Relaxed crystal structures

Li2SrGeTe4 (I-42m), relaxed in r2SCAN+rVV10:
{"group": "I-42m", "cell": {"a": 7.505, "c": 8.551}, "sites": [["Li", "4d", 0, 0.5, 0.25], ["Sr", "2a", 0, 0, 0], ["Ge", "2b", 0, 0, 0.5], ["Te", "8i", 0.2006, 0.2006, 0.3294]]}

Ag2HgGeTe4 (I-4), relaxed in r2SCAN+rVV10:
{"group": "I-4", "cell": {"a": 6.381, "c": 12.449}, "sites": [["Ag", "2a", 0, 0, 0], ["Ag", "2c", 0, 0.5, 0.25], ["Hg", "2d", 0, 0.5, 0.75], ["Ge", "2b", 0, 0, 0.5], ["Te", "8g", 0.2568, 0.2667, 0.1196]]}

Tl2HgGeTe4 (I-42m), relaxed in r2SCAN+rVV10:
{"group": "I-42m", "cell": {"a": 8.421, "c": 7.121}, "sites": [["Tl", "4c", 0, 0.5, 0], ["Hg", "2b", 0, 0, 0.5], ["Ge", "2a", 0, 0, 0], ["Te", "8i", 0.1749, 0.1749, 0.2237]]}

Cu2HgGeTe4 (I-42m), relaxed in r2SCAN+rVV10:
{"group": "I-42m", "cell": {"a": 6.153, "c": 11.908}, "sites": [["Cu", "4d", 0, 0.5, 0.25], ["Hg", "2a", 0, 0, 0], ["Ge", "2b", 0, 0, 0.5], ["Te", "8i", 0.2643, 0.2643, 0.1383]]}

Tl2CdGeTe4 (I-42m), relaxed in r2SCAN+rVV10:
{"group": "I-42m", "cell": {"a": 8.443, "c": 7.101}, "sites": [["Tl", "4c", 0, 0.5, 0], ["Cd", "2b", 0, 0, 0.5], ["Ge", "2a", 0, 0, 0], ["Te", "8i", 0.174, 0.174, 0.2247]]}

HgAu2GeTe4 (I222), relaxed in r2SCAN+rVV10:
{"group": "I222", "cell": {"a": 9.534, "b": 7.207, "c": 6.924}, "sites": [["Au", "4j", 0, 0.5, 0.2198], ["Hg", "2c", 0, 0, 0.5], ["Ge", "2a", 0, 0, 0], ["Te", "8k", 0.159, 0.2073, 0.2241]]}

Cu2ZnGeTe4 (I-4), relaxed in r2SCAN+rVV10:
{"group": "I-4", "cell": {"a": 5.992, "c": 11.922}, "sites": [["Cu", "2a", 0, 0, 0], ["Cu", "2c", 0, 0.5, 0.25], ["Zn", "2d", 0, 0.5, 0.75], ["Ge", "2b", 0, 0, 0.5], ["Te", "8g", 0.239, 0.2509, 0.1264]]}

Ag2ZnGeTe4 (I-4), relaxed in r2SCAN+rVV10:
{"group": "I-4", "cell": {"a": 6.32, "c": 12.004}, "sites": [["Ag", "2a", 0, 0, 0], ["Ag", "2c", 0, 0.5, 0.25], ["Zn", "2d", 0, 0.5, 0.75], ["Ge", "2b", 0, 0, 0.5], ["Te", "8g", 0.2695, 0.2535, 0.1258]]}
